Relaxed surfaces of NiPd2 (P-3m1)

Miller indices refer to the conventional cell with roughly a = 2.7 Å, c = 6.4 Å. A slab's termination, or an adsorbate's site, needn't be the most stable one. Unless it was free, the lattice is the bulk crystal's, which may come from another functional.

A (0001) slab (2 Ni and 4 Pd atoms), relaxed in r2SCAN+rVV10:
6
Lattice="2.7182 0 0 -1.3591 2.3541 0 0 0 24.737" pbc="T T F"
Pd 1.359 0.785 7.16
Ni 0 0 9.175
Pd 0 1.569 11.203
Pd 1.359 0.785 13.534
Ni 0 0 15.562
Pd 0 1.569 17.577

A (01-11) slab (10 Ni and 20 Pd atoms), relaxed in r2SCAN+rVV10:
30
Lattice="2.7182 0 0 0 13.6268 0 0 0 23.1852" pbc="T T F"
Pd 1.359 5.445 7.145
Pd 0 12.258 7.145
Pd 0 2.967 7.178
Pd 1.359 9.781 7.178
Ni 1.359 0.817 7.282
Ni 0 7.631 7.282
Ni 0 1.642 9.4
Pd 1.359 3.801 9.4
Pd 0 6.257 9.371
Ni 1.359 8.456 9.4
Pd 0 10.615 9.4
Pd 1.359 13.071 9.371
Pd 0 0.268 11.569
Ni 1.359 2.44 11.593
Pd 0 4.612 11.617
Pd 1.359 7.082 11.569
Ni 0 9.253 11.593
Pd 1.359 11.425 11.617
Pd 1.359 1.079 13.785
Ni 0 3.238 13.785
Pd 1.359 5.436 13.814
Pd 0 7.892 13.785
Ni 1.359 10.051 13.785
Pd 0 12.249 13.814
Ni 1.359 4.063 15.904
Ni 0 10.876 15.904
Pd 0 1.913 16.007
Pd 0 6.248 16.04
Pd 1.359 8.726 16.007
Pd 1.359 13.062 16.04
